Relaxed point defects in Ru2PoTe3 (R-3)

Each is one defect in a periodic cell, named by the atoms that it adds and removes. Nearby atoms may have rearranged, and its site needn't be the most stable one. Unless it was free, the lattice is the bulk crystal's, which may come from another functional.

One Ru vacancy (Po8Ru15Te24, charge +2), relaxed in r2SCAN+rVV10:
47
Lattice="0 0 -11.0741 -9.2235 5.3252 -3.6914 9.2235 5.3252 -3.6914" pbc="T T T"
Te -1.17 7.321 -16.127
Po 4.614 7.985 -15.158
Po -4.643 7.924 -15.128
Ru -0.006 5.322 -14.752
Ru -2.324 9.284 -14.765
Po -0.002 10.642 -14.387
Te 6.912 5.293 -13.402
Te 1.155 7.345 -13.389
Te -2.22 5.304 -13.333
Te -1.171 2.006 -12.443
Te -5.782 6.019 -12.365
Te 3.47 5.957 -12.45
Te -2.306 8.007 -12.426
Ru -6.903 4.007 -11.093
Ru -2.297 3.994 -11.067
Ru 2.32 3.968 -11.068
Ru 0.002 7.986 -11.074
Ru 4.612 7.979 -11.089
Po 0.026 5.326 -10.672
Te 1.154 1.999 -9.7
Te -3.44 5.983 -9.705
Te 5.773 5.973 -9.718
Te 2.311 7.965 -9.723
Te -2.296 2.65 -8.752
Te -5.784 4.667 -8.756
Te -1.156 8.63 -8.762
Te 3.449 4.676 -8.742
Po 0.009 5.328 -7.763
Po 9.204 5.321 -7.786
Ru 0.002 2.66 -7.382
Ru 4.612 2.67 -7.373
Ru -2.315 6.637 -7.369
Ru 2.328 6.69 -7.382
Po -4.607 7.988 -6.993
Te -3.44 4.628 -6.096
Te 2.301 2.672 -6.014
Te 5.753 4.689 -6.009
Te 1.168 8.653 -6.023
Te -1.154 3.322 -5.065
Te -6.997 5.345 -5.125
Te 2.317 5.353 -5.056
Ru -2.317 1.349 -3.701
Ru 2.302 1.331 -3.698
Ru -9.215 5.326 -3.711
Ru 4.614 5.324 -3.691
Po -4.575 2.722 -3.329
Te 1.168 3.316 -2.324

One Ru vacancy (Po8Ru15Te24, charge +4), relaxed in r2SCAN+rVV10:
47
Lattice="0 0 -11.0741 -9.2235 5.3252 -3.6914 9.2235 5.3252 -3.6914" pbc="T T T"
Te -1.167 7.322 -16.12
Po -4.666 7.912 -15.117
Ru -2.337 9.278 -14.764
Te 6.902 5.273 -13.404
Te 1.151 7.336 -13.381
Te -2.225 5.302 -13.309
Te 3.47 5.946 -12.461
Te -1.163 2.006 -12.447
Te -2.289 8.032 -12.421
Te -5.842 6.073 -12.202
Po -4.598 2.662 -11.477
Ru -6.896 4.021 -11.102
Ru -2.295 3.995 -11.068
Ru 2.318 3.979 -11.06
Ru -4.584 7.989 -11.07
Ru 0.001 7.987 -11.075
Ru 4.586 7.982 -11.081
Po 0.021 5.329 -10.663
Po 9.207 5.317 -10.701
Te 1.142 2.022 -9.718
Te -3.429 5.981 -9.704
Te 5.77 5.969 -9.721
Te 2.292 7.942 -9.729
Te -2.274 2.628 -8.771
Te -5.79 4.668 -8.754
Te -1.149 8.633 -8.768
Te 3.459 4.68 -8.738
Po 0.019 5.331 -7.757
Po 9.204 5.32 -7.795
Ru 0.002 2.661 -7.385
Ru -2.326 6.625 -7.354
Ru 2.339 6.695 -7.387
Te -3.378 4.571 -6.254
Te 2.277 2.694 -5.997
Te 5.757 4.699 -5.998
Te 1.172 8.653 -6.031
Te -6.996 5.347 -5.15
Te 2.325 5.374 -5.056
Te -1.137 3.296 -5.05
Ru -2.317 1.344 -3.705
Ru 2.297 1.328 -3.7
Ru -9.197 5.333 -3.701
Ru -0.025 5.313 -3.686
Ru 4.614 5.324 -3.693
Po -4.556 2.738 -3.342
Po 4.6 2.661 -3.291
Te 1.167 3.318 -2.32

One Ru vacancy (Po8Ru15Te24, charge -2), relaxed in r2SCAN+rVV10:
47
Lattice="0 0 -11.0741 -9.2235 5.3252 -3.6914 9.2235 5.3252 -3.6914" pbc="T T T"
Te -1.184 7.319 -16.124
Po -4.648 7.877 -15.085
Ru 0.019 5.331 -14.756
Ru 4.614 5.325 -14.764
Ru 2.291 9.32 -14.743
Po -0.006 10.64 -14.382
Te -2.265 5.267 -13.369
Te 6.912 5.302 -13.401
Te 1.154 7.33 -13.385
Te -1.172 2.003 -12.433
Te 3.48 5.946 -12.447
Te -5.736 5.98 -12.396
Te -2.31 7.968 -12.444
Po -4.616 2.678 -11.513
Ru 2.317 3.989 -11.079
Ru 6.896 3.986 -11.086
Ru 0.004 7.985 -11.075
Ru 4.627 7.971 -11.103
Ru -2.28 3.992 -11.044
Po 0.019 5.319 -10.677
Te 1.171 1.994 -9.693
Te -3.433 5.99 -9.708
Te 5.788 5.977 -9.717
Te 2.32 8.003 -9.708
Te -5.786 4.662 -8.752
Te -1.154 8.635 -8.767
Te -2.295 2.66 -8.745
Te 3.444 4.678 -8.742
Po 0.005 5.335 -7.766
Po 9.204 5.327 -7.781
Ru 0.006 2.662 -7.382
Ru 4.603 2.678 -7.363
Ru -2.293 6.652 -7.405
Ru 2.327 6.664 -7.372
Ru 6.907 6.655 -7.374
Ru -0.017 10.637 -7.402
Po -4.61 7.971 -6.949
Te -3.489 4.667 -6.061
Te 2.308 2.663 -6.02
Te 5.744 4.698 -6.007
Te 1.18 8.654 -6.023
Te -1.175 3.323 -5.077
Te 2.319 5.346 -5.058
Te -6.953 5.379 -5.091
Ru 2.279 1.33 -3.724
Po -4.573 2.771 -3.374
Te 1.181 3.324 -2.335

One Ru vacancy (Po8Ru15Te24, charge +3, atomic moments summing to 0.8 μB), relaxed in r2SCAN+rVV10:
47
Lattice="0 0 -11.0741 -9.2235 5.3252 -3.6914 9.2235 5.3252 -3.6914" pbc="T T T"
Te -1.168 7.319 -16.121
Po -4.654 7.923 -15.125
Ru -0.015 5.318 -14.754
Ru -2.328 9.281 -14.766
Po -0.009 10.642 -14.391
Te 6.907 5.284 -13.405
Te 1.154 7.34 -13.384
Te -2.225 5.303 -13.318
Te 3.471 5.953 -12.455
Te -1.166 2.004 -12.444
Te -2.299 8.019 -12.424
Te -5.81 6.048 -12.282
Po -4.603 2.661 -11.473
Ru -6.899 4.014 -11.098
Ru -2.295 3.993 -11.066
Ru 2.319 3.975 -11.065
Ru 0.001 7.986 -11.075
Ru 4.602 7.978 -11.081
Po 0.023 5.327 -10.667
Te 1.147 2.012 -9.71
Te -3.435 5.981 -9.703
Te 5.773 5.966 -9.719
Te 2.301 7.954 -9.727
Te -2.288 2.636 -8.761
Te -5.785 4.665 -8.755
Te -1.15 8.633 -8.766
Te 3.455 4.678 -8.74
Po 0.01 5.329 -7.759
Po 9.203 5.32 -7.792
Ru 0.001 2.661 -7.384
Ru 4.625 2.67 -7.374
Ru -2.321 6.635 -7.36
Ru 2.33 6.69 -7.386
Te -3.41 4.601 -6.176
Te 2.289 2.687 -6.007
Te 5.756 4.696 -6.003
Te 1.172 8.651 -6.028
Te -1.143 3.311 -5.058
Te -6.996 5.345 -5.142
Te 2.319 5.365 -5.055
Ru -2.315 1.349 -3.704
Ru 2.298 1.329 -3.703
Ru -9.204 5.329 -3.703
Ru 4.612 5.324 -3.693
Po -4.568 2.724 -3.334
Po 4.606 2.662 -3.294
Te 1.168 3.316 -2.323

One Ru vacancy (Po8Ru15Te24, charge +1, atomic moments summing to 0.8 μB), loosely relaxed in r2SCAN+rVV10:
47
Lattice="0 0 -11.0741 -9.2235 5.3252 -3.6914 9.2235 5.3252 -3.6914" pbc="T T T"
Te -1.164 7.314 -16.12
Po -4.65 7.9 -15.107
Ru -2.332 9.28 -14.77
Ru 0.017 5.324 -14.749
Po -0.011 10.638 -14.386
Te 6.904 5.297 -13.396
Te 1.165 7.347 -13.391
Te -2.234 5.291 -13.349
Te -1.171 2.007 -12.436
Te -5.767 6.016 -12.378
Te 3.478 5.962 -12.445
Te -2.31 7.987 -12.431
Po -4.609 2.667 -11.489
Ru -6.906 4.016 -11.096
Ru -2.293 3.995 -11.054
Ru 2.316 3.974 -11.075
Ru -0.001 7.99 -11.08
Ru 4.618 7.981 -11.077
Po 0.019 5.328 -10.679
Te 1.159 2.001 -9.705
Te -3.437 5.981 -9.697
Te 5.781 5.967 -9.714
Te 2.303 7.987 -9.72
Te -2.302 2.657 -8.752
Te -5.78 4.659 -8.759
Te -1.157 8.63 -8.762
Te 3.448 4.671 -8.743
Po 0.011 5.328 -7.766
Po 9.204 5.327 -7.782
Ru -0.001 2.658 -7.385
Ru 4.609 2.665 -7.366
Ru -6.924 6.649 -7.407
Ru -2.312 6.638 -7.364
Ru 2.333 6.686 -7.386
Po -4.612 7.982 -6.971
Te -3.446 4.635 -6.079
Te 2.297 2.666 -6.015
Te 5.75 4.691 -6.011
Te 1.176 8.656 -6.032
Te -1.149 3.321 -5.062
Te -6.99 5.357 -5.11
Te 2.319 5.351 -5.064
Ru -2.317 1.354 -3.693
Ru 4.611 5.325 -3.692
Ru 9.211 5.322 -3.703
Po -4.578 2.747 -3.353
Te 1.177 3.311 -2.332

One Ru vacancy (Po8Ru15Te24, charge -1, atomic moments summing to 0.9 μB), relaxed in r2SCAN+rVV10:
47
Lattice="0 0 -11.0741 -9.2235 5.3252 -3.6914 9.2235 5.3252 -3.6914" pbc="T T T"
Te -1.175 7.316 -16.12
Po -4.646 7.891 -15.085
Ru 0.026 5.333 -14.753
Ru -2.323 9.298 -14.769
Po -0.003 10.645 -14.385
Te -2.255 5.271 -13.359
Te 6.904 5.294 -13.395
Te 1.162 7.339 -13.387
Te 3.485 5.949 -12.453
Te -1.174 2.001 -12.433
Te -5.748 5.999 -12.397
Te -2.309 7.966 -12.436
Po -4.605 2.678 -11.507
Ru -6.915 4.005 -11.074
Ru 2.315 3.986 -11.078
Ru 0.002 7.988 -11.078
Ru 4.617 7.974 -11.093
Ru -2.276 3.989 -11.037
Po 0.018 5.326 -10.677
Te 1.163 2 -9.703
Te -3.436 5.982 -9.703
Te 5.783 5.972 -9.717
Te 2.307 8.004 -9.71
Te -5.787 4.664 -8.753
Te -1.153 8.63 -8.763
Te -2.303 2.654 -8.746
Te 3.442 4.674 -8.74
Po 0.007 5.338 -7.766
Po 9.208 5.326 -7.783
Ru 0.001 2.666 -7.388
Ru 4.604 2.669 -7.363
Ru -2.307 6.645 -7.383
Ru 2.332 6.674 -7.376
Po -4.616 7.976 -6.952
Te -3.471 4.645 -6.065
Te 2.299 2.663 -6.022
Te 5.751 4.692 -6.014
Te 1.179 8.656 -6.029
Te -1.157 3.322 -5.067
Te 2.318 5.347 -5.062
Te -6.969 5.374 -5.099
Ru -2.312 1.34 -3.69
Ru 2.282 1.333 -3.728
Ru 4.615 5.326 -3.698
Ru 9.198 5.314 -3.702
Po -4.573 2.762 -3.374
Te 1.176 3.32 -2.332

One Po vacancy (Po7Ru16Te24, charge +2), loosely relaxed in r2SCAN+rVV10:
47
Lattice="0 0 -11.0741 -9.2235 5.3252 -3.6914 9.2235 5.3252 -3.6914" pbc="T T T"
Te 1.145 8.697 -17.037
Te -1.176 7.312 -16.119
Ru 0.004 5.319 -14.758
Ru 4.605 5.341 -14.754
Ru -2.322 9.267 -14.738
Te -2.299 5.305 -13.398
Te 1.15 7.347 -13.43
Te 6.965 5.324 -13.346
Te -1.156 2 -12.448
Te -5.728 5.966 -12.443
Te 3.46 5.982 -12.437
Te -2.337 7.982 -12.436
Po -4.615 2.67 -11.465
Po 4.616 2.671 -11.45
Ru 0 0.004 -11.067
Ru -2.311 3.999 -11.084
Ru 2.321 3.997 -11.052
Ru -4.605 7.987 -11.071
Ru 0.001 8.052 -11.137
Ru -6.858 3.997 -11.049
Po 0.003 5.333 -10.691
Te -3.431 5.998 -9.704
Te 5.789 5.983 -9.75
Te 2.307 7.982 -9.707
Te 1.13 1.963 -9.643
Te -5.743 4.641 -8.752
Te -1.14 8.653 -8.762
Te -2.314 2.697 -8.747
Te 3.444 4.68 -8.731
Po -0.009 5.325 -7.759
Ru -4.611 2.668 -7.382
Ru -0.036 2.705 -7.359
Ru -6.97 6.62 -7.44
Ru 2.297 6.648 -7.368
Ru -2.301 6.655 -7.39
Te 2.299 2.64 -6.048
Te -3.47 4.677 -6.007
Te 5.761 4.679 -6.008
Te -1.14 3.351 -5.064
Te -6.927 5.328 -5.051
Te 2.31 5.319 -5.048
Po -0.004 0.006 -4.185
Ru -2.257 1.308 -3.773
Ru -4.605 5.337 -3.703
Po -4.602 2.658 -3.318
Po 4.61 2.664 -3.306
Te 1.18 3.321 -2.324

One Po vacancy (Po7Ru16Te24, charge +1, atomic moments summing to 0.8 μB), loosely relaxed in r2SCAN+rVV10:
47
Lattice="0 0 -11.0741 -9.2235 5.3252 -3.6914 9.2235 5.3252 -3.6914" pbc="T T T"
Te 1.143 8.699 -17.035
Te -1.176 7.315 -16.113
Ru -4.608 5.341 -14.769
Ru 0.008 5.321 -14.757
Ru 4.614 5.338 -14.745
Ru -2.306 9.276 -14.718
Te -2.299 5.304 -13.393
Te 1.148 7.348 -13.418
Te 6.976 5.317 -13.345
Te -5.735 5.979 -12.436
Te 3.458 5.978 -12.434
Te -2.332 7.981 -12.423
Po -4.621 2.671 -11.463
Po 4.628 2.678 -11.447
Ru -2.313 3.996 -11.076
Ru 0.004 8.013 -11.127
Ru -6.867 4.007 -11.04
Ru 2.316 3.986 -11.046
Po 0.005 5.321 -10.683
Te -3.429 5.999 -9.702
Te 5.792 5.99 -9.734
Te 2.296 7.985 -9.71
Te 1.12 1.959 -9.646
Te -1.129 8.65 -8.777
Te -2.316 2.687 -8.741
Te -5.746 4.652 -8.743
Te 3.446 4.679 -8.732
Po -0.005 5.312 -7.756
Ru -4.616 2.668 -7.381
Ru 4.618 2.671 -7.369
Ru -6.937 6.643 -7.436
Ru -2.296 6.648 -7.382
Ru 2.297 6.651 -7.367
Ru -0.036 2.689 -7.341
Po -4.6 7.99 -6.989
Te 2.301 2.644 -6.034
Te -3.478 4.678 -6.001
Te 5.773 4.694 -6.005
Te -1.147 3.349 -5.054
Te -6.935 5.337 -5.075
Te 2.315 5.323 -5.044
Po -0.005 0.007 -4.395
Ru -2.291 1.33 -3.749
Po -4.613 2.667 -3.316
Te 1.175 3.308 -2.325
Te -1.165 1.983 -1.388
Ru 0.001 -0.001 -0.005

One Te vacancy (Po8Ru16Te23, charge +2), relaxed in r2SCAN+rVV10:
47
Lattice="0 0 -11.0741 -9.2235 5.3252 -3.6914 9.2235 5.3252 -3.6914" pbc="T T T"
Te -1.187 7.359 -16.171
Ru 4.626 5.322 -14.752
Ru 2.299 9.309 -14.773
Ru -4.546 5.347 -14.7
Ru -0.069 5.388 -14.722
Te -2.312 5.249 -13.42
Te 6.925 5.319 -13.431
Te 1.14 7.362 -13.373
Te 3.466 5.961 -12.454
Te -5.808 5.967 -12.41
Po -4.616 2.671 -11.467
Po -0.027 10.606 -11.495
Po 4.628 2.685 -11.426
Ru 6.945 4.06 -11.204
Ru -0.013 0.009 -11.075
Ru 2.3 3.97 -11.075
Ru -2.299 4.056 -11.134
Ru 4.587 7.99 -11.081
Ru 0.124 7.967 -10.987
Po 0.045 5.318 -10.675
Te 1.124 2.006 -9.713
Te 5.779 5.944 -9.708
Te -3.451 6.024 -9.722
Te 2.326 7.964 -9.69
Te -5.783 4.672 -8.764
Te -2.305 2.691 -8.75
Te 3.395 4.66 -8.738
Te -1.126 8.62 -8.746
Po -0.014 5.327 -7.766
Ru 0.001 2.677 -7.378
Ru -2.312 6.648 -7.385
Ru 6.914 6.624 -7.398
Ru 2.301 6.67 -7.393
Ru 4.449 2.653 -7.34
Po 0.018 0.015 -7.035
Po -4.603 7.977 -6.973
Po 4.625 7.962 -6.992
Te 5.758 4.631 -6.053
Te 2.261 2.653 -6.004
Te -3.477 4.679 -6.005
Te 1.174 8.641 -6.028
Te -1.167 3.297 -5.068
Te -6.911 5.353 -5.057
Te 2.306 5.353 -5.046
Ru 2.304 1.342 -3.711
Te 1.157 3.33 -2.333
Te -1.172 1.987 -1.387

One Te vacancy (Po8Ru16Te23, charge +1, atomic moments summing to 0.8 μB), relaxed in r2SCAN+rVV10:
47
Lattice="0 0 -11.0741 -9.2235 5.3252 -3.6914 9.2235 5.3252 -3.6914" pbc="T T T"
Po 4.607 7.988 -15.159
Ru -0.016 5.362 -14.752
Ru 2.3 9.312 -14.774
Ru -4.598 5.348 -14.735
Te 6.927 5.317 -13.427
Te -2.311 5.383 -13.374
Te 1.134 7.353 -13.378
Te -1.185 2.011 -12.456
Te 3.464 5.96 -12.458
Te -5.805 5.967 -12.425
Po -0.035 10.599 -11.497
Po 4.621 2.677 -11.425
Ru 6.946 4.042 -11.2
Ru -2.313 4.028 -11.082
Ru 2.298 3.978 -11.076
Ru 4.593 7.978 -11.081
Ru 0.114 7.954 -10.99
Po 0.029 5.305 -10.672
Te 1.122 2.009 -9.715
Te 5.786 5.94 -9.707
Te -3.449 6.013 -9.721
Te 2.323 7.968 -9.691
Te -5.784 4.664 -8.763
Te -2.303 2.684 -8.743
Te 3.4 4.659 -8.741
Te -1.128 8.617 -8.748
Po -0.01 5.328 -7.764
Ru 0.001 2.674 -7.378
Ru -2.312 6.648 -7.382
Ru 6.918 6.634 -7.399
Ru 2.309 6.67 -7.392
Ru 4.461 2.648 -7.348
Po 0.016 0.011 -7.034
Po -4.608 7.967 -6.968
Te 5.762 4.636 -6.058
Te 2.268 2.656 -6.007
Te -3.482 4.676 -6
Te 1.176 8.645 -6.033
Te -1.157 3.317 -5.053
Te -6.919 5.353 -5.064
Te 2.314 5.356 -5.052
Te -1.171 7.343 -5.092
Ru 2.297 1.332 -3.716
Ru 4.625 5.312 -3.681
Ru 9.208 5.333 -3.701
Po -4.588 2.658 -3.301
Te 1.16 3.327 -2.34

One interstitial Ru atom (Po8Ru17Te24, charge +2), relaxed in r2SCAN+rVV10:
49
Lattice="0 0 -11.0741 -9.2235 5.3252 -3.6914 9.2235 5.3252 -3.6914" pbc="T T T"
Po -4.632 7.964 -15.14
Ru 4.634 5.323 -14.734
Ru -1.058 7.213 -13.766
Te -2.333 5.07 -13.477
Te 6.931 5.351 -13.412
Te 1.385 7.359 -13.382
Te -5.752 5.987 -12.456
Te -1.163 1.979 -12.433
Te 3.581 5.904 -12.393
Te -2.493 8.386 -12.211
Po -4.597 2.662 -11.471
Ru -0.042 7.997 -11.183
Ru -6.882 4.006 -11.093
Ru -2.301 3.988 -11.077
Ru 2.312 3.987 -11.076
Ru 6.908 4.024 -11.04
Po -9.184 5.347 -10.7
Po 0.007 5.323 -10.717
Te 1.146 2.012 -9.715
Te -3.45 5.984 -9.747
Te 5.76 6.04 -9.685
Te 2.296 7.951 -9.727
Te -1.153 8.645 -8.783
Te -2.295 2.7 -8.743
Te -5.757 4.674 -8.749
Te 3.391 4.669 -8.732
Po -0.02 5.321 -7.797
Ru -4.592 2.663 -7.378
Ru -0.003 2.661 -7.398
Ru -6.906 6.636 -7.382
Ru 2.274 6.647 -7.379
Ru -2.321 6.657 -7.435
Ru 4.537 2.668 -7.348
Po -4.607 7.982 -6.995
Po 4.592 7.957 -7.008
Te 2.278 2.635 -6.004
Te -3.469 4.681 -6.01
Te 1.205 8.675 -6.028
Te 5.72 4.726 -5.949
Te -1.262 7.49 -5.23
Te -1.125 3.259 -5.091
Te -6.923 5.318 -5.071
Te 2.33 5.325 -5.038
Po 0.019 0.033 -4.095
Ru -2.305 1.335 -3.692
Ru 0.091 5.128 -3.692
Ru -9.21 5.322 -3.707
Ru -4.63 5.299 -3.706
Te 1.211 3.252 -2.327

One interstitial Ru atom (Po8Ru17Te24, charge +4, atomic moments summing to 1.8 μB), loosely relaxed in r2SCAN+rVV10:
49
Lattice="0 0 -11.0741 -9.2235 5.3252 -3.6914 9.2235 5.3252 -3.6914" pbc="T T T"
Po -4.629 7.963 -15.153
Po 4.614 7.977 -15.159
Ru 4.623 5.319 -14.723
Ru -2.274 9.301 -14.705
Ru -1.061 7.186 -13.711
Te -2.378 5.05 -13.452
Te 6.946 5.329 -13.401
Te 1.414 7.412 -13.385
Te -5.754 6.005 -12.461
Te -1.149 1.974 -12.432
Te 3.57 5.898 -12.396
Te -2.516 8.392 -12.18
Ru -0.06 7.999 -11.222
Ru -6.871 4.033 -11.096
Ru -2.311 3.97 -11.088
Ru 2.316 4.008 -11.086
Ru 4.616 7.973 -11.082
Po -0.002 5.309 -10.728
Te 1.144 2.016 -9.717
Te -3.441 5.979 -9.741
Te 5.76 6.03 -9.69
Te 2.287 7.964 -9.731
Te -1.149 8.646 -8.782
Te -2.305 2.679 -8.741
Te -5.744 4.685 -8.748
Te 3.395 4.67 -8.739
Po -0.019 5.327 -7.814
Ru -0.011 2.672 -7.402
Ru -6.907 6.647 -7.38
Ru 2.273 6.647 -7.39
Ru -2.318 6.66 -7.439
Ru 4.53 2.68 -7.332
Po 0.049 0.035 -6.994
Po -4.605 7.978 -6.999
Po 4.584 7.95 -7.005
Te 2.267 2.644 -6.003
Te -3.468 4.677 -6.022
Te 1.219 8.676 -6.03
Te 5.727 4.724 -5.933
Te -1.207 7.43 -5.236
Te -1.146 3.267 -5.101
Te -6.916 5.324 -5.073
Te 2.346 5.313 -5.067
Po 0.018 0.052 -4.08
Ru -2.305 1.334 -3.686
Ru 0.054 5.185 -3.709
Ru -9.203 5.315 -3.704
Ru -4.621 5.298 -3.7
Te 1.204 3.266 -2.339

One interstitial Ru atom (Po8Ru17Te24, charge +3, atomic moments summing to 0.9 μB), loosely relaxed in r2SCAN+rVV10:
49
Lattice="0 0 -11.0741 -9.2235 5.3252 -3.6914 9.2235 5.3252 -3.6914" pbc="T T T"
Po 4.62 7.98 -15.161
Po -4.633 7.965 -15.149
Ru 4.635 5.315 -14.738
Ru -1.039 7.207 -13.736
Te -2.363 5.081 -13.457
Te 6.939 5.345 -13.404
Te 1.416 7.375 -13.367
Te -5.757 5.992 -12.457
Te -1.157 1.975 -12.434
Te 3.583 5.904 -12.395
Te -2.504 8.377 -12.199
Ru -0.051 7.995 -11.197
Ru -6.882 4.01 -11.097
Ru -2.305 3.979 -11.089
Ru 2.312 3.999 -11.081
Ru 6.917 4.005 -11.03
Po -9.187 5.344 -10.697
Po 0.001 5.321 -10.718
Te 1.149 2.016 -9.718
Te -3.452 5.981 -9.743
Te 5.766 6.04 -9.691
Te 2.297 7.953 -9.729
Te -1.155 8.647 -8.776
Te -2.293 2.696 -8.744
Te -5.757 4.681 -8.749
Te 3.393 4.674 -8.738
Po -0.018 5.321 -7.799
Ru -4.593 2.66 -7.384
Ru 0 2.661 -7.401
Ru -6.913 6.647 -7.38
Ru 2.274 6.649 -7.376
Ru -2.319 6.654 -7.436
Ru 4.532 2.675 -7.345
Po -4.607 7.974 -6.997
Po 4.587 7.954 -7.002
Te 2.272 2.628 -6.006
Te -3.466 4.681 -6.013
Te 1.204 8.675 -6.031
Te 5.728 4.719 -5.949
Te -1.242 7.459 -5.234
Te -1.129 3.267 -5.1
Te -6.925 5.319 -5.073
Te 2.343 5.299 -5.055
Po 0.014 0.037 -4.095
Ru -2.305 1.34 -3.689
Ru 0.069 5.178 -3.702
Ru -9.206 5.323 -3.702
Ru -4.626 5.298 -3.701
Te 1.202 3.267 -2.332

One interstitial Ru atom (Po8Ru17Te24, charge +1, atomic moments summing to 0.9 μB), relaxed in r2SCAN+rVV10:
49
Lattice="0 0 -11.0741 -9.2235 5.3252 -3.6914 9.2235 5.3252 -3.6914" pbc="T T T"
Po 4.618 7.973 -15.155
Po -4.634 7.971 -15.138
Ru 4.63 5.313 -14.731
Ru -1.057 7.168 -13.789
Te -2.351 5.048 -13.462
Te 6.929 5.356 -13.415
Te 1.366 7.399 -13.389
Te -5.753 5.993 -12.464
Te -1.165 1.971 -12.434
Te 3.57 5.913 -12.394
Te -2.478 8.361 -12.231
Ru -0.017 7.997 -11.158
Ru -6.868 4.019 -11.098
Ru -2.315 3.967 -11.066
Ru 2.304 3.992 -11.071
Ru 6.905 4.052 -11.063
Po -0.01 5.324 -10.722
Te 1.136 2.019 -9.716
Te -3.444 5.979 -9.743
Te 5.765 6.035 -9.69
Te 2.3 7.965 -9.723
Te -1.148 8.649 -8.787
Te -2.292 2.705 -8.735
Te -5.761 4.673 -8.748
Te 3.4 4.667 -8.73
Po -0.014 5.322 -7.792
Ru -4.59 2.667 -7.371
Ru -0.001 2.662 -7.391
Ru 4.542 2.664 -7.351
Ru -6.911 6.636 -7.383
Ru 2.283 6.648 -7.386
Ru -2.312 6.663 -7.429
Ru 6.915 6.653 -7.385
Po 0.039 0.022 -7.016
Po -4.607 7.974 -6.992
Po 4.594 7.958 -7.01
Te 2.287 2.633 -6.006
Te -3.468 4.689 -6.01
Te 5.71 4.719 -5.952
Te 1.221 8.678 -6.034
Te -1.261 7.513 -5.217
Te -1.123 3.254 -5.085
Te -6.921 5.331 -5.069
Te 2.324 5.338 -5.036
Po 0.014 0.023 -4.097
Ru 0.094 5.111 -3.688
Ru -9.211 5.323 -3.708
Ru -4.637 5.298 -3.711
Te 1.217 3.252 -2.321

One interstitial Ru atom (Po8Ru17Te24, charge +5, atomic moments summing to 0.9 μB), loosely relaxed in r2SCAN+rVV10:
49
Lattice="0 0 -11.0741 -9.2235 5.3252 -3.6914 9.2235 5.3252 -3.6914" pbc="T T T"
Po -4.627 7.965 -15.154
Po 4.62 7.968 -15.16
Ru 4.62 5.314 -14.721
Ru -2.26 9.29 -14.699
Ru -1.057 7.197 -13.684
Te -2.391 5.064 -13.439
Te 6.955 5.317 -13.397
Te 1.428 7.414 -13.387
Te -5.757 6.002 -12.459
Te 3.573 5.899 -12.39
Te -2.519 8.417 -12.162
Ru -0.059 8.002 -11.236
Ru -6.866 4.031 -11.097
Ru -2.308 3.963 -11.097
Ru 2.32 4.016 -11.085
Ru 4.615 7.975 -11.083
Po -0.001 5.308 -10.738
Te 1.148 2.014 -9.724
Te -3.443 5.981 -9.74
Te 5.749 6.034 -9.703
Te 2.285 7.962 -9.736
Te -5.74 4.686 -8.754
Te -1.153 8.65 -8.781
Te -2.304 2.675 -8.738
Te 3.384 4.673 -8.738
Po -0.026 5.325 -7.822
Ru -0.009 2.674 -7.408
Ru 2.261 6.649 -7.392
Ru 6.917 6.632 -7.388
Ru -6.907 6.651 -7.38
Ru -2.32 6.663 -7.438
Ru 4.523 2.686 -7.334
Po 0.053 0.039 -6.994
Po 4.574 7.945 -7.008
Po -4.608 7.974 -6.999
Te 2.263 2.642 -6.001
Te -3.467 4.681 -6.03
Te 1.219 8.681 -6.029
Te 5.712 4.714 -5.928
Te -1.183 7.388 -5.235
Te -1.154 3.266 -5.102
Te -6.907 5.325 -5.071
Te 2.346 5.311 -5.069
Po 0.033 0.06 -4.07
Ru 0.039 5.219 -3.705
Ru -9.2 5.315 -3.706
Ru -4.61 5.298 -3.692
Te 1.202 3.275 -2.342
Te -1.15 1.963 -1.36

One interstitial Po atom (Po9Ru16Te24, charge +2), loosely relaxed in r2SCAN+rVV10:
49
Lattice="0 0 -11.0741 -9.2235 5.3252 -3.6914 9.2235 5.3252 -3.6914" pbc="T T T"
Po -4.603 7.941 -15.136
Po 4.616 7.959 -15.15
Ru 4.635 5.317 -14.693
Te -2.445 4.732 -13.527
Po -1.215 7.2 -13.459
Te 6.95 5.318 -13.403
Te 1.567 7.343 -13.375
Te -5.742 5.999 -12.468
Te 3.647 5.873 -12.357
Te -2.629 8.909 -12.002
Ru -2.304 3.932 -11.073
Ru -6.86 4.018 -11.103
Ru 2.327 3.979 -11.074
Ru 6.917 4.016 -11.099
Ru 0.036 8.013 -11.093
Po -9.187 5.32 -10.7
Po 0.022 5.303 -10.739
Te -3.435 5.997 -9.809
Te 5.763 6.105 -9.756
Te 1.151 2.003 -9.717
Te 2.305 7.99 -9.713
Te -5.74 4.715 -8.764
Te -1.146 8.655 -8.786
Te -2.3 2.685 -8.747
Te 3.371 4.682 -8.748
Po -0.02 5.305 -7.837
Ru -2.307 6.662 -7.502
Ru -4.602 2.701 -7.389
Ru -0.014 2.652 -7.411
Ru 2.27 6.641 -7.405
Ru 0.027 10.623 -7.391
Ru 4.474 2.694 -7.335
Po 4.555 7.923 -7.026
Po -4.588 7.965 -6.994
Te -3.492 4.688 -6.052
Te 2.256 2.64 -6
Te 1.216 8.661 -6.04
Te 5.668 4.767 -5.845
Te -1.164 7.314 -5.335
Te -1.141 3.269 -5.144
Te -6.915 5.344 -5.072
Te 2.32 5.323 -5.076
Po 0.058 0.056 -4.07
Ru 0.059 5.157 -3.799
Ru -2.316 1.346 -3.693
Ru 2.328 1.351 -3.693
Ru -4.649 5.28 -3.713
Te 1.202 3.29 -2.339
Te -1.136 1.93 -1.34
